Relaxed structures from a DFT study of these cases:
- a 2-atom Cu cluster on α-cristobalite SiO2(101) with 4.9 single silanols per nm²
- a single Cu adatom on α-cristobalite SiO2(101) with 4.9 single silanols per nm²
- a 3-atom Cu cluster on α-cristobalite SiO2(101) with 4.9 single silanols per nm²
- a 4-atom Cu cluster on α-cristobalite SiO2(101) with 4.9 single silanols per nm²
- a 5-atom Cu cluster on α-cristobalite SiO2(101) with 4.9 single silanols per nm²
- a 6-atom Cu cluster on α-cristobalite SiO2(101) with 4.9 single silanols per nm²

They can include metastable forms and reference structures, such as a clean host or a free molecule. Learned potentials proposed many of the starting structures, and made any amorphous part.

A slab (Cu3H16O64Si32, net moment 1 μB), relaxed in PBEsol with the first 40 atoms held:
115
Lattice="12.8567 0 0 -2.0524 12.6918 0 0 0 26.8" pbc="T T F"
H 7.08 2.814 2
H 3.353 5.987 2
H -0.375 9.16 2
H 8.755 12.333 2
H 1.73 0.184 2.474
H 10.859 3.357 2.474
H 7.132 6.53 2.474
H 3.405 9.703 2.474
O 5.86 1.102 3.332
O 2.133 4.275 3.332
O 11.262 7.448 3.332
O 7.535 10.621 3.332
Si 6.589 2.542 3.355
Si 2.862 5.715 3.355
Si -0.866 8.888 3.355
Si 8.264 12.061 3.355
Si 2.254 0.294 3.843
O 9.267 0.518 3.774
Si 11.383 3.467 3.843
O 5.539 3.691 3.774
Si 7.656 6.64 3.843
O 1.812 6.864 3.774
Si 3.929 9.813 3.843
O 10.941 10.037 3.774
O 0 2.816 3.898
O 9.129 5.989 3.898
O 5.402 9.162 3.898
O 1.675 12.335 3.898
Si 5.232 0.017 4.345
O 2.383 1.84 4.29
Si 1.505 3.19 4.345
O 11.512 5.013 4.29
Si 10.634 6.363 4.345
O 7.785 8.186 4.29
Si 6.907 9.536 4.345
O 4.058 11.359 4.29
O 7.806 2.578 4.414
O 4.078 5.75 4.414
O 0.351 8.923 4.414
O 9.48 12.096 4.414
Si 9.106 1.72 4.862
O 10.416 2.673 4.88
Si 5.379 4.888 4.859
O 6.683 5.849 4.882
Si 1.659 8.067 4.864
O 2.959 9.03 4.88
Si 10.774 11.237 4.87
O -0.766 12.184 4.882
O 5.3 0.627 5.843
O 10.685 6.984 5.843
O 6.903 10.183 5.831
O 1.516 3.794 5.857
O 5.174 4.281 6.349
O 8.88 1.177 6.369
O 1.529 7.496 6.377
O 10.512 10.702 6.383
O 9.223 5.292 7.238
Si 4.64 0.414 7.299
O 0.123 2.115 7.348
Si 0.902 3.54 7.335
Si 10.027 6.703 7.294
O 5.512 8.533 7.336
Si 6.279 9.968 7.307
O 1.687 11.749 7.287
O 3.647 1.663 7.579
O 8.993 7.907 7.627
O -0.129 4.737 7.709
O 5.257 11.158 7.681
Si 9.404 1.345 7.9
Si 5.701 4.49 7.872
Si 1.983 7.745 7.924
Si 11.019 10.839 7.925
O 10.865 0.668 8.043
O -0.356 10.19 8.022
O 7.168 3.843 8.084
O 5.85 6.066 8.204
O 3.455 7.134 8.241
O 9.587 2.906 8.337
O 2.061 9.33 8.268
Si 8.701 4.262 8.388
Si 5.029 7.436 8.423
O 7.486 9.98 8.387
Si 1.149 10.659 8.352
O -1.698 12.376 8.425
O 5.749 0.377 8.472
Si 12.378 1.08 8.46
O 2.079 3.577 8.459
O 11.165 6.69 8.451
Si 3.423 2.723 8.779
Si -0.313 5.908 8.826
O 0.912 6.964 8.843
Si 8.739 9.034 8.769
O 8.353 0.618 8.881
O 4.665 3.764 8.888
O 10.044 9.987 8.91
Si 5.06 12.261 8.88
O 8.835 4.998 9.849
O 1.251 11.294 9.887
O 12.518 1.697 9.958
O 5.391 7.946 9.961
H 1.21 12.269 10.019
O 3.265 1.805 10.126
H 12.392 2.653 10.088
H 6.354 8.107 10.162
O 8.252 8.28 10.151
O -0.454 5.209 10.298
H 8.62 7.388 10.301
H 9.632 4.778 10.362
O 4.992 11.639 10.361
H 4.323 10.931 10.605
H 2.953 2.217 10.946
H 0.036 5.685 11.012
Cu 3.91 8.603 11.074
Cu 2.171 10.015 11.123
Cu 1.865 7.836 11.893

A slab (Cu3H16O64Si32, net moment 1 μB), relaxed in rev-vdW-DF2 with the first 40 atoms held:
115
Lattice="12.8567 0 0 -2.0524 12.6918 0 0 0 26.8" pbc="T T F"
H 7.08 2.814 2
H 3.353 5.987 2
H -0.375 9.16 2
H 8.755 12.333 2
H 1.73 0.184 2.474
H 10.859 3.357 2.474
H 7.132 6.53 2.474
H 3.405 9.703 2.474
O 5.86 1.102 3.332
O 2.133 4.275 3.332
O 11.262 7.448 3.332
O 7.535 10.621 3.332
Si 6.589 2.542 3.355
Si 2.862 5.715 3.355
Si -0.866 8.888 3.355
Si 8.264 12.061 3.355
Si 2.254 0.294 3.843
O 9.267 0.518 3.774
Si 11.383 3.467 3.843
O 5.539 3.691 3.774
Si 7.656 6.64 3.843
O 1.812 6.864 3.774
Si 3.929 9.813 3.843
O 10.941 10.037 3.774
O 0 2.816 3.898
O 9.129 5.989 3.898
O 5.402 9.162 3.898
O 1.675 12.335 3.898
Si 5.232 0.017 4.345
O 2.383 1.84 4.29
Si 1.505 3.19 4.345
O 11.512 5.013 4.29
Si 10.634 6.363 4.345
O 7.785 8.186 4.29
Si 6.907 9.536 4.345
O 4.058 11.359 4.29
O 7.806 2.578 4.414
O 4.078 5.75 4.414
O 0.351 8.923 4.414
O 9.48 12.096 4.414
Si 9.105 1.717 4.867
O 10.417 2.673 4.891
Si 5.378 4.885 4.865
O 6.685 5.849 4.892
Si 1.657 8.063 4.868
O 2.96 9.03 4.89
Si 10.773 11.234 4.874
O -0.765 12.185 4.893
O 5.295 0.642 5.844
O 10.683 6.995 5.844
O 6.906 10.189 5.834
O 1.52 3.812 5.853
O 8.874 1.146 6.366
O 5.164 4.264 6.351
O 1.513 7.468 6.373
O 10.503 10.677 6.378
O 9.242 5.283 7.243
Si 4.645 0.418 7.307
O 0.155 2.107 7.346
Si 0.908 3.55 7.334
Si 10.027 6.709 7.298
O 5.531 8.515 7.337
Si 6.286 9.962 7.314
O 1.721 11.729 7.292
O 3.631 1.648 7.61
O 8.977 7.903 7.64
O -0.147 4.732 7.711
O 5.246 11.139 7.696
Si 9.437 1.309 7.887
Si 5.729 4.461 7.866
Si 1.999 7.703 7.913
Si 11.051 10.808 7.908
O 10.901 0.622 7.999
O 7.195 3.791 8.038
O -0.325 10.14 7.967
O 5.902 6.042 8.195
O 3.474 7.071 8.197
O 9.634 2.876 8.31
O 2.106 9.292 8.26
Si 1.176 10.614 8.332
Si 12.412 1.046 8.438
Si 8.725 4.222 8.372
Si 5.044 7.396 8.405
O 7.495 9.985 8.399
O -1.638 12.352 8.394
O 5.769 0.396 8.473
O 2.094 3.608 8.453
O 11.171 6.712 8.456
Si 3.424 2.735 8.798
Si -0.319 5.904 8.836
Si 8.752 9.04 8.786
O 8.392 0.589 8.887
O 4.692 3.752 8.898
O 0.93 6.939 8.853
O 10.074 9.977 8.912
Si 5.071 12.262 8.886
O 8.831 4.932 9.85
O 1.246 11.222 9.884
O 12.523 1.639 9.952
O 5.344 7.907 9.961
H 1.141 12.184 10.042
H 12.368 2.586 10.11
O 3.244 1.843 10.162
H 6.29 8.068 10.201
O 8.287 8.312 10.19
O -0.475 5.195 10.305
H 9.592 4.679 10.401
H 8.706 7.459 10.404
O 4.996 11.644 10.374
H 4.326 10.957 10.626
H 2.998 2.28 10.991
H 0.008 5.654 11.035
Cu 3.845 8.502 11.156
Cu 2.09 9.929 11.222
Cu 1.776 7.712 11.985

A slab (Cu3H16O64Si32, net moment 1 μB), relaxed in PBEsol with the first 40 atoms held:
115
Lattice="12.8567 0 0 -2.0524 12.6918 0 0 0 26.8" pbc="T T F"
H 7.08 2.814 2
H 3.353 5.987 2
H -0.375 9.16 2
H 8.755 12.333 2
H 1.73 0.184 2.474
H 10.859 3.357 2.474
H 7.132 6.53 2.474
H 3.405 9.703 2.474
O 5.86 1.102 3.332
O 2.133 4.275 3.332
O 11.262 7.448 3.332
O 7.535 10.621 3.332
Si 6.589 2.542 3.355
Si 2.862 5.715 3.355
Si -0.866 8.888 3.355
Si 8.264 12.061 3.355
Si 2.254 0.294 3.843
O 9.267 0.518 3.774
Si 11.383 3.467 3.843
O 5.539 3.691 3.774
Si 7.656 6.64 3.843
O 1.812 6.864 3.774
Si 3.929 9.813 3.843
O 10.941 10.037 3.774
O 0 2.816 3.898
O 9.129 5.989 3.898
O 5.402 9.162 3.898
O 1.675 12.335 3.898
Si 5.232 0.017 4.345
O 2.383 1.84 4.29
Si 1.505 3.19 4.345
O 11.512 5.013 4.29
Si 10.634 6.363 4.345
O 7.785 8.186 4.29
Si 6.907 9.536 4.345
O 4.058 11.359 4.29
O 7.806 2.578 4.414
O 4.078 5.75 4.414
O 0.351 8.923 4.414
O 9.48 12.096 4.414
Si 9.1 1.718 4.868
O 10.416 2.666 4.884
Si 5.381 4.894 4.857
O 6.688 5.85 4.878
Si 1.656 8.061 4.859
O 2.955 9.027 4.881
Si 10.785 11.236 4.878
O -0.769 12.198 4.88
O 5.209 0.653 5.838
O 1.567 3.792 5.848
O 6.958 10.204 5.815
O 10.66 6.961 5.858
O 1.491 7.435 6.349
O 8.83 1.182 6.379
O 5.175 4.337 6.358
O 10.647 10.678 6.403
O 5.464 8.544 7.2
Si 4.571 0.5 7.32
O 0.018 2.211 7.3
Si 0.896 3.584 7.3
O 9.209 5.302 7.318
Si 10.017 6.712 7.324
Si 6.27 9.952 7.252
O 1.691 11.791 7.387
O -0.115 4.832 7.555
O 5.243 11.162 7.569
O 3.609 1.744 7.671
O 9.014 7.939 7.665
Si 9.329 1.328 7.92
Si 5.666 4.588 7.887
Si 1.984 7.703 7.875
O 10.805 0.68 8.038
Si 11.065 10.898 7.971
O 7.108 3.885 8.113
O 2.079 9.292 8.143
O 5.883 6.16 8.231
O 3.456 7.11 8.188
O -0.314 10.314 8.309
O -1.73 12.478 8.336
O 5.776 0.491 8.404
Si 12.311 1.144 8.38
O 9.48 2.877 8.392
Si 8.64 4.268 8.443
Si 5.012 7.517 8.385
O 7.429 9.963 8.386
Si 1.259 10.648 8.45
O 1.984 3.581 8.494
O 11.177 6.706 8.47
Si -0.299 5.902 8.757
Si 8.735 9.085 8.787
Si 4.985 12.241 8.755
O 8.338 0.508 8.915
Si 3.39 2.826 8.89
O 4.574 3.938 8.87
O 0.932 6.954 8.869
O 10.008 10.082 8.892
O 5.275 8.234 9.833
O 12.376 1.834 9.896
O 8.787 4.969 9.916
H -0.413 2.814 9.962
O 1.697 11.083 9.99
O -0.441 5.026 10.147
H 6.212 8.205 10.136
H 2.672 11.241 10.143
O 4.519 11.436 10.115
O 8.289 8.385 10.199
H 4.908 10.549 10.255
O 3.389 2.223 10.375
H 8.707 7.536 10.426
H 9.482 4.611 10.49
H 2.731 1.486 10.631
H 0.137 5.279 10.885
Cu 0.681 0.733 11.111
Cu 0.347 11.991 11.086
Cu -1.494 11.504 12.407

A slab (Cu3H16O64Si32, net moment 1 μB), relaxed in rev-vdW-DF2 with the first 40 atoms held:
115
Lattice="12.8567 0 0 -2.0524 12.6918 0 0 0 26.8" pbc="T T F"
H 7.08 2.814 2
H 3.353 5.987 2
H -0.375 9.16 2
H 8.755 12.333 2
H 1.73 0.184 2.474
H 10.859 3.357 2.474
H 7.132 6.53 2.474
H 3.405 9.703 2.474
O 5.86 1.102 3.332
O 2.133 4.275 3.332
O 11.262 7.448 3.332
O 7.535 10.621 3.332
Si 6.589 2.542 3.355
Si 2.862 5.715 3.355
Si -0.866 8.888 3.355
Si 8.264 12.061 3.355
Si 2.254 0.294 3.843
O 9.267 0.518 3.774
Si 11.383 3.467 3.843
O 5.539 3.691 3.774
Si 7.656 6.64 3.843
O 1.812 6.864 3.774
Si 3.929 9.813 3.843
O 10.941 10.037 3.774
O 0 2.816 3.898
O 9.129 5.989 3.898
O 5.402 9.162 3.898
O 1.675 12.335 3.898
Si 5.232 0.017 4.345
O 2.383 1.84 4.29
Si 1.505 3.19 4.345
O 11.512 5.013 4.29
Si 10.634 6.363 4.345
O 7.785 8.186 4.29
Si 6.907 9.536 4.345
O 4.058 11.359 4.29
O 7.806 2.578 4.414
O 4.078 5.75 4.414
O 0.351 8.923 4.414
O 9.48 12.096 4.414
Si 9.098 1.716 4.87
O 10.417 2.666 4.894
Si 5.38 4.89 4.865
O 6.689 5.85 4.888
Si 1.653 8.059 4.865
O 2.957 9.025 4.891
Si 10.784 11.234 4.879
O -0.768 12.2 4.89
O 5.211 0.672 5.836
O 1.549 3.82 5.844
O 10.657 6.99 5.849
O 6.946 10.207 5.822
O 8.816 1.156 6.371
O 5.174 4.308 6.361
O 1.468 7.429 6.354
O 10.633 10.655 6.396
O 5.474 8.535 7.226
Si 4.574 0.501 7.319
O 0.036 2.217 7.307
Si 0.887 3.612 7.305
O 9.231 5.31 7.308
Si 10.004 6.745 7.314
Si 6.263 9.958 7.267
O 1.723 11.769 7.372
O -0.144 4.842 7.595
O 5.225 11.163 7.596
O 3.575 1.72 7.684
O 8.977 7.956 7.655
Si 9.363 1.308 7.897
Si 5.699 4.548 7.886
Si 1.998 7.682 7.875
O 10.834 0.631 7.976
Si 11.087 10.877 7.955
O 7.152 3.847 8.089
O 3.465 7.045 8.138
O 5.914 6.127 8.219
O 2.135 9.273 8.154
O 9.553 2.866 8.341
O -0.29 10.267 8.256
O -1.675 12.465 8.311
O 5.782 0.514 8.408
Si 12.331 1.113 8.354
Si 8.685 4.245 8.422
Si 5.015 7.47 8.379
O 7.422 9.983 8.408
Si 1.28 10.619 8.427
O 2 3.627 8.481
O 11.169 6.772 8.458
Si -0.325 5.943 8.779
Si 8.734 9.101 8.796
Si 4.995 12.267 8.774
O 8.366 0.519 8.915
Si 3.381 2.83 8.886
O 4.618 3.89 8.882
O 0.938 6.963 8.885
O 10.025 10.083 8.892
O 12.354 1.768 9.889
O 8.828 4.921 9.91
O 5.222 8.151 9.856
H 12.377 2.743 9.987
O 1.643 11.086 9.98
O -0.522 5.116 10.193
H 6.134 8.107 10.211
O 8.315 8.41 10.222
H 2.601 11.235 10.185
O 4.546 11.506 10.164
O 3.332 2.234 10.38
H 4.986 10.664 10.383
H 9.58 4.635 10.453
H 8.818 7.635 10.522
H 2.659 1.54 10.651
H 0.045 5.373 10.938
Cu 0.245 11.887 11.176
Cu 0.547 0.62 11.251
Cu -1.703 11.206 12.309

A slab (Cu4H16O64Si32), relaxed in r2SCAN+rVV10 with the first 40 atoms held:
116
Lattice="12.8567 0 0 -2.0524 12.6918 0 0 0 26.8" pbc="T T F"
H 7.08 2.814 2
H 3.353 5.987 2
H -0.375 9.16 2
H 8.755 12.333 2
H 1.73 0.184 2.474
H 10.859 3.357 2.474
H 7.132 6.53 2.474
H 3.405 9.703 2.474
O 5.86 1.102 3.332
O 2.133 4.275 3.332
O 11.262 7.448 3.332
O 7.535 10.621 3.332
Si 6.589 2.542 3.355
Si 2.862 5.715 3.355
Si -0.866 8.888 3.355
Si 8.264 12.061 3.355
Si 2.254 0.294 3.843
O 9.267 0.518 3.774
Si 11.383 3.467 3.843
O 5.539 3.691 3.774
Si 7.656 6.64 3.843
O 1.812 6.864 3.774
Si 3.929 9.813 3.843
O 10.941 10.037 3.774
O 0 2.816 3.898
O 9.129 5.989 3.898
O 5.402 9.162 3.898
O 1.675 12.335 3.898
Si 5.232 0.017 4.345
O 2.383 1.84 4.29
Si 1.505 3.19 4.345
O 11.512 5.013 4.29
Si 10.634 6.363 4.345
O 7.785 8.186 4.29
Si 6.907 9.536 4.345
O 4.058 11.359 4.29
O 7.806 2.578 4.414
O 4.078 5.75 4.414
O 0.351 8.923 4.414
O 9.48 12.096 4.414
Si 1.651 8.067 4.848
Si 10.78 11.241 4.846
Si 9.105 1.718 4.853
O 10.407 2.677 4.865
Si 5.373 4.889 4.852
O 6.68 5.843 4.867
O 2.956 9.019 4.866
O -0.772 12.192 4.865
O 5.289 0.654 5.822
O 1.56 3.842 5.818
O 10.624 6.979 5.845
O 6.92 10.146 5.844
O 8.93 1.135 6.349
O 5.144 4.299 6.338
O 1.446 7.497 6.342
O 10.578 10.673 6.343
O 0.182 2.081 7.173
O 1.886 11.606 7.236
Si 4.674 0.354 7.279
Si 0.934 3.511 7.26
O 9.223 5.304 7.307
Si 10.038 6.699 7.323
O 5.59 8.439 7.333
Si 6.321 9.881 7.321
O 3.612 1.519 7.629
O -0.135 4.658 7.649
O 5.29 11.057 7.711
O 9.052 7.901 7.771
Si -1.681 10.858 7.835
Si 9.459 1.305 7.871
Si 5.685 4.434 7.856
Si 2.003 7.65 7.854
O -0.225 10.188 7.949
O 10.948 0.702 8.044
O 7.151 3.767 7.976
O 3.472 7.002 7.989
Si 12.488 1.077 8.325
O 9.554 2.865 8.294
O 5.843 5.986 8.281
O 2.128 9.193 8.313
Si 1.295 10.583 8.35
O -1.553 12.409 8.263
O 5.848 0.403 8.386
O 2.092 3.531 8.382
Si 8.658 4.208 8.356
O 11.252 6.662 8.386
Si 4.995 7.356 8.387
O 7.529 9.92 8.404
Si -0.271 5.836 8.74
O 8.457 0.498 8.842
Si 3.395 2.65 8.767
O 4.673 3.641 8.84
O 0.998 6.814 8.803
Si 8.873 9.135 8.795
O 10.157 10.098 8.834
Si 5.1 12.235 8.819
O -0.208 1.815 9.774
O 8.778 4.917 9.814
O 1.445 11.352 9.77
O 5.185 7.899 9.905
H 0.676 1.777 10.166
O 3.04 1.939 10.186
O -0.382 5.133 10.237
H 3.354 1.035 10.312
H -0.602 4.192 10.295
H 4.495 8.43 10.317
O 4.909 11.637 10.309
O 8.782 8.639 10.369
H 8.541 4.413 10.595
H 1.427 10.772 10.588
H 4.017 11.384 10.577
H 7.993 8.167 10.661
Cu 10.598 8.4 11.255
Cu -0.799 6.692 11.404
Cu 0 8.807 11.789
Cu 2.111 9.557 12.171

A slab (Cu4H16O64Si32), relaxed in r2SCAN+rVV10 with the first 40 atoms held:
116
Lattice="12.8567 0 0 -2.0524 12.6918 0 0 0 26.8" pbc="T T F"
H 7.08 2.814 2
H 3.353 5.987 2
H -0.375 9.16 2
H 8.755 12.333 2
H 1.73 0.184 2.474
H 10.859 3.357 2.474
H 7.132 6.53 2.474
H 3.405 9.703 2.474
O 5.86 1.102 3.332
O 2.133 4.275 3.332
O 11.262 7.448 3.332
O 7.535 10.621 3.332
Si 6.589 2.542 3.355
Si 2.862 5.715 3.355
Si -0.866 8.888 3.355
Si 8.264 12.061 3.355
Si 2.254 0.294 3.843
O 9.267 0.518 3.774
Si 11.383 3.467 3.843
O 5.539 3.691 3.774
Si 7.656 6.64 3.843
O 1.812 6.864 3.774
Si 3.929 9.813 3.843
O 10.941 10.037 3.774
O 0 2.816 3.898
O 9.129 5.989 3.898
O 5.402 9.162 3.898
O 1.675 12.335 3.898
Si 5.232 0.017 4.345
O 2.383 1.84 4.29
Si 1.505 3.19 4.345
O 11.512 5.013 4.29
Si 10.634 6.363 4.345
O 7.785 8.186 4.29
Si 6.907 9.536 4.345
O 4.058 11.359 4.29
O 7.806 2.578 4.414
O 4.078 5.75 4.414
O 0.351 8.923 4.414
O 9.48 12.096 4.414
Si 1.651 8.066 4.849
Si 10.779 11.241 4.847
Si 9.106 1.72 4.854
O 10.408 2.677 4.864
Si 5.373 4.889 4.854
O 6.679 5.844 4.866
O 2.955 9.018 4.867
O -0.771 12.19 4.866
O 5.274 0.644 5.828
O 1.575 3.84 5.816
O 10.631 6.99 5.841
O 6.909 10.152 5.841
O 5.151 4.301 6.341
O 1.439 7.489 6.342
O 10.57 10.679 6.347
O 8.937 1.147 6.354
O 0.185 2.073 7.16
Si 0.929 3.507 7.245
Si 4.661 0.359 7.291
O 9.203 5.301 7.263
Si 10.012 6.697 7.301
O 5.561 8.458 7.323
Si 6.296 9.901 7.315
O 1.868 11.612 7.272
O 3.603 1.532 7.635
O -0.15 4.656 7.599
O 5.279 11.088 7.702
O 9.034 7.904 7.751
Si -1.704 10.856 7.846
Si 9.456 1.341 7.879
Si 5.674 4.455 7.867
Si 1.969 7.639 7.863
O 7.141 3.802 8.015
O 3.439 6.996 8.025
O -0.248 10.188 7.967
O 10.942 0.734 8.069
Si 12.488 1.089 8.329
O 9.56 2.904 8.281
O 5.813 6.012 8.275
O 2.09 9.181 8.32
O -1.578 12.406 8.282
O 5.835 0.417 8.396
O 2.069 3.541 8.386
Si 8.651 4.239 8.367
O 11.205 6.629 8.395
Si 4.966 7.383 8.379
O 7.506 9.927 8.395
Si 1.273 10.578 8.372
Si -0.308 5.804 8.716
O 8.447 0.535 8.84
Si 3.38 2.668 8.768
O 4.649 3.666 8.841
O 0.954 6.793 8.799
Si 8.843 9.132 8.782
O 10.133 10.084 8.837
Si 5.1 12.261 8.821
O -0.163 1.853 9.763
O 8.67 4.903 9.845
O 1.428 11.318 9.805
O 5.156 8.037 9.856
H 0.717 1.757 10.155
O 3.011 1.969 10.19
H -0.417 4.066 10.214
O -0.491 5.035 10.175
H 9.491 5.211 10.242
O 8.702 8.605 10.345
O 4.938 11.669 10.314
H 3.399 1.106 10.375
H 4.443 7.984 10.499
H 4.095 11.263 10.542
H 7.847 8.26 10.632
H 1.349 10.736 10.613
Cu 10.442 8.208 11.276
Cu -0.925 6.523 11.422
Cu -0.17 8.643 11.843
Cu 1.888 9.485 12.251

A slab (Cu4H16O64Si32), relaxed in r2SCAN+rVV10 with the first 40 atoms held:
116
Lattice="12.8567 0 0 -2.0524 12.6918 0 0 0 26.8" pbc="T T F"
H 7.08 2.814 2
H 3.353 5.987 2
H -0.375 9.16 2
H 8.755 12.333 2
H 1.73 0.184 2.474
H 10.859 3.357 2.474
H 7.132 6.53 2.474
H 3.405 9.703 2.474
O 5.86 1.102 3.332
O 2.133 4.275 3.332
O 11.262 7.448 3.332
O 7.535 10.621 3.332
Si 6.589 2.542 3.355
Si 2.862 5.715 3.355
Si -0.866 8.888 3.355
Si 8.264 12.061 3.355
Si 2.254 0.294 3.843
O 9.267 0.518 3.774
Si 11.383 3.467 3.843
O 5.539 3.691 3.774
Si 7.656 6.64 3.843
O 1.812 6.864 3.774
Si 3.929 9.813 3.843
O 10.941 10.037 3.774
O 0 2.816 3.898
O 9.129 5.989 3.898
O 5.402 9.162 3.898
O 1.675 12.335 3.898
Si 5.232 0.017 4.345
O 2.383 1.84 4.29
Si 1.505 3.19 4.345
O 11.512 5.013 4.29
Si 10.634 6.363 4.345
O 7.785 8.186 4.29
Si 6.907 9.536 4.345
O 4.058 11.359 4.29
O 7.806 2.578 4.414
O 4.078 5.75 4.414
O 0.351 8.923 4.414
O 9.48 12.096 4.414
Si 9.106 1.72 4.846
Si 5.38 4.89 4.848
Si 1.654 8.063 4.85
O 10.41 2.673 4.866
O 6.676 5.854 4.863
O 2.949 9.029 4.864
Si 10.775 11.238 4.851
O -0.772 12.186 4.868
O 1.506 3.834 5.824
O 10.676 7.035 5.807
O 6.93 10.205 5.813
O 5.21 0.614 5.853
O 8.903 1.138 6.337
O 5.23 4.271 6.333
O 1.519 7.447 6.336
O 10.54 10.67 6.346
O 9.271 5.351 7.218
Si 0.934 3.629 7.319
Si 10.037 6.774 7.26
O 5.499 8.603 7.285
Si 6.301 10.01 7.279
Si 4.652 0.484 7.361
O 0.252 2.164 7.402
O 1.747 11.805 7.515
O 8.996 7.964 7.604
O 5.306 11.221 7.637
O 3.683 1.721 7.719
O -0.127 4.793 7.673
Si 9.502 1.358 7.825
Si 5.79 4.536 7.831
O 10.962 0.686 7.942
Si 2.015 7.679 7.862
Si 11.088 10.834 7.859
O -0.299 10.167 7.96
O 7.248 3.896 8.074
O 5.944 6.128 8.07
O 3.501 7.08 8.115
O 9.662 2.925 8.173
O 2.122 9.269 8.153
Si 8.796 4.276 8.338
Si 5.055 7.441 8.307
O -1.596 12.38 8.289
O 5.875 0.503 8.414
Si 12.463 1.067 8.404
O 2.161 3.759 8.362
O 11.203 6.805 8.371
O 7.492 10.001 8.371
Si 1.202 10.565 8.376
Si 8.776 9.095 8.739
Si 3.456 2.9 8.809
Si -0.336 5.957 8.796
O 0.956 6.936 8.816
Si 5.148 12.35 8.794
O 8.488 0.634 8.854
O 4.745 3.878 8.866
O 10.081 10.043 8.852
O 9.002 4.916 9.818
O 12.409 1.608 9.926
O 5.363 7.949 9.855
O 1.271 10.89 10
H 6.294 8.082 10.116
O 8.343 8.39 10.149
O 3.182 2.196 10.248
H 9.889 4.849 10.2
O -0.68 5.349 10.249
O 4.938 11.632 10.229
H 0.294 2.093 10.3
H 1.217 11.801 10.314
H 8.83 7.609 10.432
H 0.067 5.217 10.894
H 2.988 2.817 10.972
Cu 3.802 8.151 11.014
H 5.518 11.873 10.953
Cu 1.851 9.27 11.137
Cu 1.968 6.995 11.747
Cu 1.729 4.775 12.212

A slab (Cu4H16O64Si32), relaxed in r2SCAN+rVV10 with the first 40 atoms held:
116
Lattice="12.8567 0 0 -2.0524 12.6918 0 0 0 26.8" pbc="T T F"
H 7.08 2.814 2
H 3.353 5.987 2
H -0.375 9.16 2
H 8.755 12.333 2
H 1.73 0.184 2.474
H 10.859 3.357 2.474
H 7.132 6.53 2.474
H 3.405 9.703 2.474
O 5.86 1.102 3.332
O 2.133 4.275 3.332
O 11.262 7.448 3.332
O 7.535 10.621 3.332
Si 6.589 2.542 3.355
Si 2.862 5.715 3.355
Si -0.866 8.888 3.355
Si 8.264 12.061 3.355
Si 2.254 0.294 3.843
O 9.267 0.518 3.774
Si 11.383 3.467 3.843
O 5.539 3.691 3.774
Si 7.656 6.64 3.843
O 1.812 6.864 3.774
Si 3.929 9.813 3.843
O 10.941 10.037 3.774
O 0 2.816 3.898
O 9.129 5.989 3.898
O 5.402 9.162 3.898
O 1.675 12.335 3.898
Si 5.232 0.017 4.345
O 2.383 1.84 4.29
Si 1.505 3.19 4.345
O 11.512 5.013 4.29
Si 10.634 6.363 4.345
O 7.785 8.186 4.29
Si 6.907 9.536 4.345
O 4.058 11.359 4.29
O 7.806 2.578 4.414
O 4.078 5.75 4.414
O 0.351 8.923 4.414
O 9.48 12.096 4.414
Si 1.646 8.062 4.845
Si 10.78 11.241 4.836
Si 9.103 1.717 4.855
O 10.408 2.671 4.866
Si 5.379 4.893 4.855
O 6.679 5.852 4.865
O 2.951 9.02 4.867
O -0.77 12.191 4.867
O 5.232 0.643 5.835
O 1.531 3.832 5.824
O 10.668 7.016 5.819
O 6.957 10.131 5.854
O 8.899 1.137 6.349
O 1.419 7.462 6.323
O 10.573 10.644 6.316
O 5.214 4.327 6.36
O 9.293 5.294 7.232
Si 4.674 0.433 7.331
O 0.176 2.155 7.304
Si 0.914 3.593 7.296
Si 10.059 6.717 7.278
O 5.503 8.508 7.313
Si 6.332 9.893 7.322
O 1.887 11.683 7.417
O -0.125 4.772 7.647
O 3.634 1.605 7.708
O 9.014 7.9 7.658
O 5.353 11.123 7.677
Si 1.975 7.618 7.831
Si -1.71 10.865 7.806
Si 9.478 1.314 7.856
Si 5.747 4.531 7.879
O -0.248 10.186 7.936
O 10.947 0.659 7.967
O 3.439 6.949 7.955
O 7.216 3.899 8.08
O 9.606 2.875 8.247
O 2.15 9.188 8.206
O -1.545 12.415 8.196
O 5.859 6.092 8.285
Si 1.27 10.525 8.344
O 5.901 0.492 8.377
Si 12.462 1.062 8.356
O 2.116 3.635 8.378
Si 8.766 4.248 8.362
O 11.225 6.755 8.385
Si 4.932 7.414 8.355
O 7.486 9.833 8.471
Si 3.429 2.789 8.795
Si -0.32 5.894 8.81
O 0.965 6.88 8.836
Si 8.881 9.073 8.755
O 10.097 10.123 8.784
Si 5.124 12.282 8.789
O 8.483 0.535 8.869
O 4.71 3.772 8.859
O 8.951 4.929 9.829
O 5 8.113 9.826
O 12.478 1.608 9.874
O 1.254 11.007 9.932
O 3.18 2.082 10.237
H 9.83 4.863 10.229
O -0.603 5.16 10.216
O 4.716 11.618 10.216
H 0.449 1.887 10.273
O 8.972 8.428 10.279
H 2.082 11.321 10.324
H 8.554 7.569 10.423
H 4.507 7.698 10.54
H 5.185 10.826 10.491
Cu 0.04 9.749 10.934
H 3.334 2.605 11.027
H -0.108 5.497 11.014
Cu 10.914 8.635 11.021
Cu -0.012 7.68 11.926
Cu 1.373 6.034 12.592
